Relaxed structures: Fm-3m Cu(100) on Pbcn V2C(111)

14 cells of Cu(100) on 2 of V2C(111), with [001] along [1-10]; the film is strained by +2.2% and −2.0% in the plane and +0.1% along its normal. The learned potential PET-MAD placed the film on the substrate, for up to three pairs of terminations. DFT then relaxed up to 6 Å on each side of the interface, with the rest of the substrate held and the rest of the film rigid, and the same atoms of each slab alone.

The interface (C32Cu98V64), relaxed in r2SCAN+rVV10:
194
Lattice="-3.0152 6.6414 0 -10.4389 -6.6414 0 0 0 35.84" pbc="T T F"
V -8.61 -3.561 6.694
C -11.514 1.085 6.668
C -4.786 1.085 6.668
V -4.898 3.08 6.694
C -9.876 -2.017 6.777
C -6.164 4.624 6.777
V -9.532 1.144 6.866
V -2.805 1.144 6.866
V -10.407 -5.651 7.238
V -6.695 0.991 7.238
V -11.377 -0.806 7.301
V -4.65 -0.806 7.301
C -6.616 -1.01 7.397
C -8.144 2.377 7.412
C -1.417 2.377 7.412
C -2.904 5.631 7.397
V -8.57 -0.987 7.777
V -1.843 -0.987 7.777
V -6.524 -2.934 7.981
V -2.812 3.707 7.981
V -10.515 -3.128 8.359
V -6.803 3.513 8.359
V -8.363 -4.954 8.755
V -4.651 1.688 8.755
V -8.58 1.431 9.224
V -1.853 1.431 9.224
V -13.194 -0.46 9.43
V -6.467 -0.46 9.43
C -6.965 -3.847 9.702
C -8.45 -0.527 9.707
C -1.723 -0.527 9.707
C -3.253 2.794 9.702
V -10.443 -0.697 9.832
V -3.716 -0.697 9.832
V -8.358 -2.469 10.176
V -4.646 4.173 10.176
C -10.326 -2.636 10.361
C -11.824 0.672 10.404
C -5.097 0.672 10.404
C -6.614 4.005 10.361
V -5.568 -2.714 10.621
V -1.857 3.928 10.621
V -10.233 -4.609 10.839
V -6.521 2.033 10.839
V -10.415 1.756 11.34
V -3.688 1.756 11.34
V -8.383 0.033 11.613
V -1.656 0.033 11.613
V -5.54 -0.266 12.114
V -12.262 -0.233 12.126
V -3.448 -2.163 12.317
V -10.184 -2.142 12.318
C -10.665 -5.531 12.565
C -12.178 -2.196 12.563
C -5.443 -2.245 12.556
C -6.96 1.073 12.567
V -3.729 4.256 12.699
V -7.431 -2.402 12.769
V -8.328 2.469 13.108
V -1.584 2.52 13.063
C -3.591 2.311 13.198
C -7.297 -4.327 13.317
C -8.812 -0.986 13.266
C -2.061 -0.975 13.252
V -9.284 -4.368 13.548
V -5.569 2.235 13.49
V -3.503 0.332 13.707
V -10.235 0.348 13.767
V -7.389 0.04 14.243
V -0.672 0.118 14.234
V -5.293 -1.675 14.483
V -12.158 -1.627 14.505
V -9.331 -1.956 14.945
V -5.465 4.677 14.916
V -3.39 2.769 15.09
V -7.112 -3.837 15.298
C -3.886 -0.6 15.411
C -5.386 2.666 15.394
C -9.15 -3.925 15.494
C -10.75 -0.525 15.461
V -11.173 -4 15.712
V -7.333 2.452 15.753
V -9.131 -5.81 16.115
V -5.266 0.757 16.073
C -5.665 -2.799 16.227
C -7.246 0.567 16.322
C -0.673 0.768 16.317
C -2.298 3.847 16.348
V -2.615 0.628 16.353
V -9.189 0.254 16.516
V -6.962 -1.376 16.589
V -3.538 5.423 16.567
V -4.083 -1.812 16.92
V -11.287 -1.647 16.967
V -9.002 -2.791 17.107
V -4.612 3.244 17.117
Cu -5.821 -3.157 18.25
Cu -7.106 0.631 18.377
Cu -1.076 0.905 18.397
Cu -2.252 -1.324 18.581
Cu -4.935 -0.479 18.649
Cu -3.608 1.514 18.55
Cu -6.392 2.913 18.622
Cu -2.748 4.065 18.62
Cu -10.839 -3.449 18.743
Cu -12.321 -0.13 18.673
Cu -8.549 -4.469 18.772
Cu -9.399 1.269 18.796
Cu -7.669 -1.789 18.931
Cu -9.97 -1.023 18.864
Cu -4.503 3.462 20.244
Cu -3.886 -2.161 20.36
Cu -2.976 0.125 20.422
Cu -5.404 1.177 20.369
Cu -7.728 2.106 20.44
Cu -2.131 2.439 20.369
Cu -3.608 5.824 20.356
Cu -10.217 -5.127 20.477
Cu -6.979 -3.604 20.484
Cu -9.327 -2.734 20.518
Cu -11.703 -1.802 20.461
Cu -6.126 -1.212 20.587
Cu -8.452 -0.228 20.575
Cu -10.887 0.589 20.591
Cu -10.994 -3.44 22.233
Cu -4.519 -0.527 22.244
Cu -1.397 0.837 22.218
Cu -3.746 1.828 22.185
Cu -6.066 2.806 22.188
Cu -2.906 4.152 22.177
Cu -5.211 5.111 22.178
Cu -8.619 -4.362 22.258
Cu -5.381 -2.912 22.253
Cu -7.757 -1.97 22.263
Cu -10.11 -1.06 22.256
Cu -12.504 -0.132 22.25
Cu -6.88 0.448 22.273
Cu -9.27 1.372 22.278
Cu -10.207 -5.063 24.016
Cu -7.009 -3.64 24.016
Cu -9.362 -2.691 24.016
Cu -3.812 -2.217 24.016
Cu -11.715 -1.743 24.016
Cu -6.164 -1.268 24.016
Cu -8.517 -0.319 24.016
Cu -2.966 0.155 24.016
Cu -10.87 0.629 24.016
Cu -5.319 1.104 24.016
Cu -7.672 2.053 24.016
Cu -2.121 2.527 24.016
Cu -4.474 3.476 24.016
Cu -3.629 5.848 24.016
Cu -8.609 -4.352 25.771
Cu -10.962 -3.403 25.771
Cu -5.411 -2.929 25.771
Cu -7.764 -1.98 25.771
Cu -10.117 -1.031 25.771
Cu -4.566 -0.557 25.771
Cu -12.469 -0.082 25.771
Cu -6.919 0.392 25.771
Cu -1.368 0.866 25.771
Cu -9.271 1.341 25.771
Cu -3.721 1.815 25.771
Cu -6.074 2.764 25.771
Cu -2.876 4.187 25.771
Cu -5.228 5.136 25.771
Cu -10.209 -5.066 27.55
Cu -7.011 -3.643 27.55
Cu -9.363 -2.694 27.55
Cu -3.813 -2.22 27.55
Cu -11.716 -1.746 27.55
Cu -6.165 -1.271 27.55
Cu -8.518 -0.322 27.55
Cu -2.967 0.152 27.55
Cu -10.871 0.626 27.55
Cu -5.32 1.101 27.55
Cu -7.673 2.05 27.55
Cu -2.122 2.524 27.55
Cu -4.475 3.473 27.55
Cu -3.63 5.845 27.55
Cu -8.609 -4.356 29.269
Cu -10.962 -3.407 29.269
Cu -5.411 -2.933 29.269
Cu -7.764 -1.984 29.269
Cu -10.117 -1.035 29.269
Cu -4.566 -0.561 29.269
Cu -12.469 -0.086 29.269
Cu -6.919 0.388 29.269
Cu -1.368 0.862 29.269
Cu -9.271 1.337 29.269
Cu -3.721 1.811 29.269
Cu -6.074 2.76 29.269
Cu -2.876 4.183 29.269
Cu -5.228 5.132 29.269

The strained slab of Fm-3m Cu(100) alone (Cu98), relaxed in r2SCAN+rVV10:
98
Lattice="-3.0152 6.6414 0 -10.4389 -6.6414 0 0 0 24" pbc="T T F"
Cu -8.595 -4.342 6.681
Cu -10.948 -3.394 6.681
Cu -5.396 -2.921 6.681
Cu -7.748 -1.97 6.681
Cu -10.1 -1.023 6.681
Cu -4.554 -0.548 6.681
Cu -12.452 -0.073 6.681
Cu -6.906 0.402 6.681
Cu -1.351 0.875 6.68
Cu -9.259 1.349 6.682
Cu -3.704 1.824 6.68
Cu -6.058 2.773 6.681
Cu -2.862 4.197 6.68
Cu -5.215 5.145 6.681
Cu -10.193 -5.054 8.412
Cu -6.996 -3.631 8.412
Cu -9.348 -2.682 8.412
Cu -3.797 -2.208 8.412
Cu -11.701 -1.734 8.412
Cu -6.15 -1.259 8.412
Cu -8.503 -0.31 8.413
Cu -2.953 0.164 8.41
Cu -10.856 0.638 8.413
Cu -5.305 1.113 8.411
Cu -7.658 2.061 8.412
Cu -2.107 2.536 8.411
Cu -4.46 3.485 8.412
Cu -3.615 5.857 8.411
Cu -8.594 -4.342 10.209
Cu -10.947 -3.394 10.208
Cu -5.396 -2.919 10.209
Cu -7.749 -1.97 10.209
Cu -10.102 -1.022 10.209
Cu -4.551 -0.547 10.208
Cu -12.455 -0.073 10.209
Cu -6.903 0.402 10.209
Cu -1.354 0.876 10.208
Cu -9.256 1.351 10.209
Cu -3.706 1.825 10.208
Cu -6.059 2.774 10.208
Cu -2.861 4.197 10.208
Cu -5.213 5.146 10.208
Cu -10.193 -5.054 12.002
Cu -6.995 -3.63 12.002
Cu -9.348 -2.682 12.002
Cu -3.797 -2.207 12.002
Cu -11.701 -1.733 12.002
Cu -6.15 -1.258 12.002
Cu -8.503 -0.31 12.002
Cu -2.952 0.165 12.002
Cu -10.855 0.639 12.002
Cu -5.305 1.113 12.002
Cu -7.658 2.062 12.002
Cu -2.107 2.537 12.002
Cu -4.46 3.485 12.002
Cu -3.615 5.857 12.002
Cu -8.595 -4.342 13.757
Cu -10.948 -3.393 13.757
Cu -5.397 -2.919 13.757
Cu -7.75 -1.97 13.757
Cu -10.103 -1.022 13.757
Cu -4.552 -0.547 13.757
Cu -12.455 -0.073 13.757
Cu -6.904 0.402 13.757
Cu -1.354 0.876 13.757
Cu -9.257 1.35 13.757
Cu -3.707 1.825 13.757
Cu -6.059 2.774 13.757
Cu -2.861 4.197 13.757
Cu -5.214 5.145 13.757
Cu -10.194 -5.057 15.536
Cu -6.996 -3.633 15.536
Cu -9.349 -2.685 15.536
Cu -3.799 -2.21 15.536
Cu -11.702 -1.736 15.536
Cu -6.151 -1.261 15.536
Cu -8.504 -0.313 15.536
Cu -2.953 0.162 15.536
Cu -10.857 0.636 15.536
Cu -5.306 1.11 15.536
Cu -7.659 2.059 15.536
Cu -2.108 2.534 15.536
Cu -4.461 3.482 15.536
Cu -3.616 5.854 15.536
Cu -8.595 -4.346 17.255
Cu -10.947 -3.397 17.255
Cu -5.397 -2.923 17.255
Cu -7.75 -1.974 17.255
Cu -10.102 -1.025 17.255
Cu -4.552 -0.551 17.255
Cu -12.455 -0.077 17.255
Cu -6.904 0.398 17.255
Cu -1.354 0.872 17.255
Cu -9.257 1.347 17.255
Cu -3.707 1.821 17.255
Cu -6.059 2.77 17.255
Cu -2.861 4.193 17.255
Cu -5.214 5.142 17.255

The interface (C32Cu98V64), relaxed in r2SCAN+rVV10:
194
Lattice="-3.0152 6.6414 0 -10.4389 -6.6414 0 0 0 36" pbc="T T F"
V -8.261 -4.975 6.563
V -4.549 1.666 6.563
V -8.567 1.341 7.112
V -1.84 1.341 7.112
C -6.906 -3.799 7.2
C -8.443 -0.637 7.216
C -1.716 -0.637 7.216
C -3.194 2.842 7.2
V -6.5 -0.53 7.327
V -2.788 6.111 7.327
V -10.385 -0.699 7.679
V -3.658 -0.699 7.679
C -10.351 -2.679 7.926
V -8.37 -2.521 7.856
C -6.639 3.962 7.926
V -4.658 4.121 7.856
C -11.812 0.673 8.081
C -5.085 0.673 8.081
V -5.581 -2.708 8.277
V -1.869 3.933 8.277
V -10.245 -4.604 8.498
V -6.533 2.038 8.498
V -10.42 1.8 9.017
V -3.693 1.8 9.017
V -8.362 0.009 9.279
V -1.635 0.009 9.279
V -12.279 -0.248 9.765
V -5.552 -0.248 9.765
V -10.192 -2.131 9.961
V -3.465 -2.131 9.961
C -10.673 -5.533 10.231
C -12.166 -2.219 10.222
C -5.439 -2.218 10.222
C -6.961 1.108 10.231
V -7.424 -2.39 10.371
V -3.712 4.252 10.371
V -8.335 2.493 10.756
V -1.608 2.493 10.756
C -7.296 -4.32 10.945
C -8.807 -1.012 10.934
C -2.08 -1.012 10.934
C -3.584 2.321 10.945
V -9.277 -4.397 11.161
V -5.565 2.244 11.161
V -10.22 0.34 11.4
V -3.493 0.34 11.4
V -7.389 0.066 11.871
V -0.662 0.066 11.871
V -12.068 -1.658 12.162
V -5.35 -1.648 12.167
V -9.238 -1.946 12.653
V -5.547 4.699 12.654
V -7.15 -3.856 12.88
V -3.45 2.79 12.876
C -9.146 -3.931 13.089
C -10.65 -0.594 13.11
C -3.943 -0.578 13.114
C -5.447 2.718 13.096
V -11.136 -4.095 13.271
V -7.439 2.549 13.275
V -12.039 0.784 13.644
V -5.326 0.803 13.673
C -5.777 -2.677 13.809
C -0.566 0.64 13.847
C -2.07 3.954 13.796
C -7.305 0.639 13.853
V -9.286 0.546 14.087
V -2.551 0.559 14.053
V -7.211 -1.337 14.278
V -3.494 5.305 14.264
V -11.069 -1.652 14.736
V -4.359 -1.606 14.755
V -9.031 -3.353 15.005
V -5.362 3.31 15.012
V -6.175 -3.655 15.506
V -2.515 2.994 15.48
V -10.845 -5.542 15.829
V -7.18 1.11 15.837
C -3.957 4.371 15.942
C -7.64 -2.298 15.961
C -2.414 1.058 16.041
V -11.111 0.835 16.178
C -9.145 1.085 16.199
V -4.391 0.92 16.265
V -9.006 -0.872 16.543
V -2.319 -0.862 16.524
C -9.435 -4.411 16.738
V -6.232 -1.144 16.748
C -10.993 -1.049 16.73
C -4.28 -0.951 16.819
C -5.86 2.245 16.787
V -2.526 5.473 16.771
V -10.811 -2.987 17.017
V -7.172 3.737 16.996
V -7.962 -3.395 17.51
V -4.442 3.325 17.494
Cu -2.164 1.878 17.816
Cu -9.536 1.156 18.434
Cu -9.369 -5.26 18.571
Cu -0.849 -0.088 18.618
Cu -11.242 -0.868 18.702
Cu -7.389 -0.11 18.731
Cu -5.777 -3.149 18.825
Cu -4.868 -0.843 18.842
Cu -6.456 2.174 18.804
Cu -9.054 -1.9 18.908
Cu -5.58 4.875 19.002
Cu -4.08 1.395 19.087
Cu -2.836 4.173 19.05
Cu -11.109 -3.57 19.301
Cu -7.505 -3.946 20.345
Cu -4.191 -2.542 20.634
Cu -6.658 -1.606 20.557
Cu -8.122 1.771 20.556
Cu -4.833 3.153 20.599
Cu -10.563 -5.418 20.734
Cu -8.962 -0.48 20.734
Cu -3.293 -0.174 20.743
Cu -11.253 0.437 20.673
Cu -5.768 0.713 20.669
Cu -2.463 2.218 20.677
Cu -3.966 5.52 20.795
Cu -9.638 -2.936 20.933
Cu -11.952 -1.909 20.892
Cu -5.799 -3.228 22.402
Cu -4.977 -0.887 22.438
Cu -6.462 2.466 22.426
Cu -8.934 -4.631 22.502
Cu -11.332 -3.711 22.502
Cu -8.049 -2.237 22.506
Cu -12.828 -0.339 22.535
Cu -7.309 0.128 22.472
Cu -1.745 0.577 22.502
Cu -9.647 1.123 22.474
Cu -4.117 1.509 22.452
Cu -3.242 3.864 22.478
Cu -5.608 4.808 22.486
Cu -10.43 -1.245 22.567
Cu -10.57 -5.343 24.27
Cu -7.372 -3.92 24.27
Cu -9.725 -2.972 24.27
Cu -4.174 -2.497 24.27
Cu -12.078 -2.023 24.27
Cu -6.527 -1.548 24.27
Cu -8.88 -0.6 24.27
Cu -3.329 -0.125 24.27
Cu -11.233 0.349 24.27
Cu -5.682 0.824 24.27
Cu -8.035 1.772 24.27
Cu -2.484 2.247 24.27
Cu -4.837 3.195 24.27
Cu -3.992 5.567 24.27
Cu -8.972 -4.632 26.025
Cu -11.325 -3.683 26.025
Cu -5.774 -3.209 26.025
Cu -8.127 -2.26 26.025
Cu -10.479 -1.311 26.025
Cu -4.929 -0.837 26.025
Cu -12.832 -0.363 26.025
Cu -7.282 0.112 26.025
Cu -1.731 0.586 26.025
Cu -9.634 1.06 26.025
Cu -4.084 1.535 26.025
Cu -6.436 2.484 26.025
Cu -3.239 3.907 26.025
Cu -5.591 4.856 26.025
Cu -10.571 -5.346 27.803
Cu -7.373 -3.923 27.803
Cu -9.726 -2.975 27.803
Cu -4.176 -2.5 27.803
Cu -12.079 -2.026 27.803
Cu -6.528 -1.551 27.803
Cu -8.881 -0.603 27.803
Cu -3.33 -0.128 27.803
Cu -11.234 0.346 27.803
Cu -5.683 0.821 27.803
Cu -8.036 1.769 27.803
Cu -2.485 2.244 27.803
Cu -4.838 3.192 27.803
Cu -3.993 5.564 27.803
Cu -8.972 -4.636 29.522
Cu -11.325 -3.687 29.522
Cu -5.774 -3.213 29.522
Cu -8.127 -2.264 29.522
Cu -10.479 -1.315 29.522
Cu -4.929 -0.841 29.522
Cu -12.832 -0.366 29.522
Cu -7.282 0.108 29.522
Cu -1.731 0.582 29.522
Cu -9.634 1.057 29.522
Cu -4.084 1.531 29.522
Cu -6.436 2.48 29.522
Cu -3.239 3.903 29.522
Cu -5.591 4.852 29.522

The interface (C32Cu98V64), relaxed in r2SCAN+rVV10:
194
Lattice="-3.0152 6.6414 0 -10.4389 -6.6414 0 0 0 35.84" pbc="T T F"
V -10.395 -3.665 6.556
V -6.684 2.977 6.556
V -8.381 -4.912 6.738
V -4.669 1.729 6.738
V -8.571 1.429 7.292
V -1.844 1.429 7.292
C -6.94 -3.783 7.406
C -8.45 -0.551 7.407
C -1.723 -0.551 7.407
C -3.228 2.859 7.406
V -13.237 -0.385 7.473
V -6.51 -0.385 7.473
V -10.368 -0.621 7.932
V -3.641 -0.621 7.932
V -8.344 -2.457 7.99
V -4.633 4.184 7.99
C -10.339 -2.604 8.195
C -6.627 4.038 8.195
C -11.798 0.701 8.32
C -5.071 0.701 8.32
V -5.606 -2.668 8.452
V -1.895 3.973 8.452
V -10.204 -4.587 8.782
V -6.492 2.055 8.782
V -10.438 1.852 9.221
V -3.711 1.852 9.221
V -8.341 0.013 9.499
V -1.614 0.013 9.499
V -12.283 -0.243 9.994
V -5.556 -0.243 9.994
V -10.193 -2.13 10.161
V -3.466 -2.13 10.161
C -12.167 -2.213 10.426
C -5.44 -2.213 10.426
C -10.673 -5.534 10.482
C -6.962 1.107 10.482
V -7.423 -2.383 10.601
V -3.711 4.258 10.601
V -8.34 2.504 10.973
V -1.613 2.504 10.973
C -7.296 -4.317 11.165
C -8.808 -1.009 11.151
C -2.081 -1.009 11.151
C -3.584 2.324 11.165
V -9.27 -4.401 11.405
V -5.559 2.241 11.405
V -10.221 0.341 11.614
V -3.494 0.341 11.614
V -0.666 0.05 12.115
V -7.395 0.067 12.116
V -12.084 -1.669 12.366
V -5.35 -1.648 12.37
V -9.244 -1.954 12.852
V -5.529 4.691 12.896
V -7.153 -3.848 13.097
V -3.435 2.775 13.115
C -9.149 -3.939 13.325
C -10.655 -0.594 13.295
C -3.931 -0.577 13.321
C -5.425 2.721 13.367
V -11.137 -4.112 13.513
V -7.41 2.573 13.563
V -12.046 0.771 13.859
V -5.327 0.79 13.899
C -5.799 -2.673 14.02
C -2.067 3.913 14.036
C -0.581 0.618 14.073
C -7.316 0.657 14.064
V -9.306 0.571 14.279
V -2.575 0.552 14.318
V -7.228 -1.308 14.445
V -3.479 5.284 14.472
V -11.081 -1.655 14.898
V -4.384 -1.613 14.951
V -8.964 -3.363 15.242
V -5.219 3.176 15.354
V -6.299 -3.604 15.737
V -2.485 2.969 15.801
V -10.872 -5.594 16.033
V -7.184 1.103 16.029
C -7.702 -2.284 16.264
C -3.904 4.281 16.302
V -11.134 0.871 16.359
C -2.396 1.049 16.367
C -9.174 1.158 16.356
V -4.383 0.861 16.481
V -2.255 -0.946 16.594
V -8.994 -0.817 16.633
C -9.475 -4.453 16.825
V -6.272 -1.123 16.836
C -10.934 -1.016 16.842
V -12.859 -1.227 16.863
V -7.165 3.658 16.917
V -10.647 -2.964 17.074
C -4.247 -1.023 17.066
C -5.809 2.132 17.1
Cu -2.296 1.014 18.459
Cu -9.698 1.396 18.47
Cu -3.926 4.235 18.539
Cu -9.303 -4.545 18.734
Cu -8.454 -2.151 18.676
Cu -7.604 0.157 18.703
Cu -6.079 -2.919 18.755
Cu -10.964 -0.878 18.776
Cu -0.076 -0.014 18.802
Cu -4.587 1.891 18.804
Cu -1.687 3.334 18.842
Cu -3.118 -1.511 18.879
Cu -5.255 -0.504 18.922
Cu -6.885 2.495 18.924
Cu -10.19 -2.719 20.372
Cu -11.126 -5.017 20.492
Cu -7.784 -3.715 20.485
Cu -12.616 -1.686 20.517
Cu -6.972 -1.347 20.549
Cu -9.312 -0.347 20.47
Cu -11.688 0.623 20.534
Cu -4.635 -2.284 20.628
Cu -1.496 -0.792 20.552
Cu -3.728 0.221 20.599
Cu -8.513 1.975 20.581
Cu -3.03 2.544 20.594
Cu -5.307 3.481 20.58
Cu -6.138 1.015 20.662
Cu -9.455 -4.354 22.282
Cu -11.789 -3.381 22.302
Cu -8.619 -2.027 22.283
Cu -10.935 -1.063 22.279
Cu -5.385 -0.605 22.35
Cu -13.305 -0.071 22.313
Cu -7.776 0.328 22.347
Cu -10.123 1.299 22.337
Cu -3.705 4.199 22.344
Cu -6.271 -2.976 22.352
Cu -3.042 -1.513 22.352
Cu -2.177 0.878 22.357
Cu -4.56 1.807 22.379
Cu -6.91 2.726 22.353
Cu -11.045 -5.084 24.115
Cu -7.847 -3.661 24.115
Cu -10.2 -2.712 24.115
Cu -4.649 -2.238 24.115
Cu -12.552 -1.763 24.115
Cu -7.002 -1.289 24.115
Cu -1.451 -0.815 24.115
Cu -9.354 -0.34 24.115
Cu -3.804 0.134 24.115
Cu -11.707 0.609 24.115
Cu -6.156 1.083 24.115
Cu -8.509 2.032 24.115
Cu -2.958 2.506 24.115
Cu -5.311 3.455 24.115
Cu -9.446 -4.373 25.87
Cu -11.799 -3.424 25.87
Cu -6.248 -2.949 25.87
Cu -8.601 -2.001 25.87
Cu -3.051 -1.526 25.87
Cu -10.954 -1.052 25.87
Cu -5.403 -0.577 25.87
Cu -13.307 -0.103 25.87
Cu -7.756 0.371 25.87
Cu -2.205 0.846 25.87
Cu -10.109 1.32 25.87
Cu -4.558 1.794 25.87
Cu -6.911 2.743 25.87
Cu -3.713 4.166 25.87
Cu -11.046 -5.087 27.648
Cu -7.848 -3.664 27.648
Cu -10.201 -2.715 27.648
Cu -4.65 -2.241 27.648
Cu -12.553 -1.766 27.648
Cu -7.003 -1.292 27.648
Cu -1.452 -0.818 27.648
Cu -9.355 -0.343 27.648
Cu -3.805 0.131 27.648
Cu -11.708 0.606 27.648
Cu -6.158 1.08 27.648
Cu -8.51 2.029 27.648
Cu -2.96 2.503 27.648
Cu -5.312 3.452 27.648
Cu -9.446 -4.376 29.367
Cu -11.799 -3.428 29.367
Cu -6.248 -2.953 29.367
Cu -8.601 -2.004 29.367
Cu -3.05 -1.53 29.367
Cu -10.954 -1.056 29.367
Cu -5.403 -0.581 29.367
Cu -13.307 -0.107 29.367
Cu -7.756 0.367 29.367
Cu -2.205 0.842 29.367
Cu -10.109 1.316 29.367
Cu -4.558 1.791 29.367
Cu -6.911 2.739 29.367
Cu -3.713 4.162 29.367
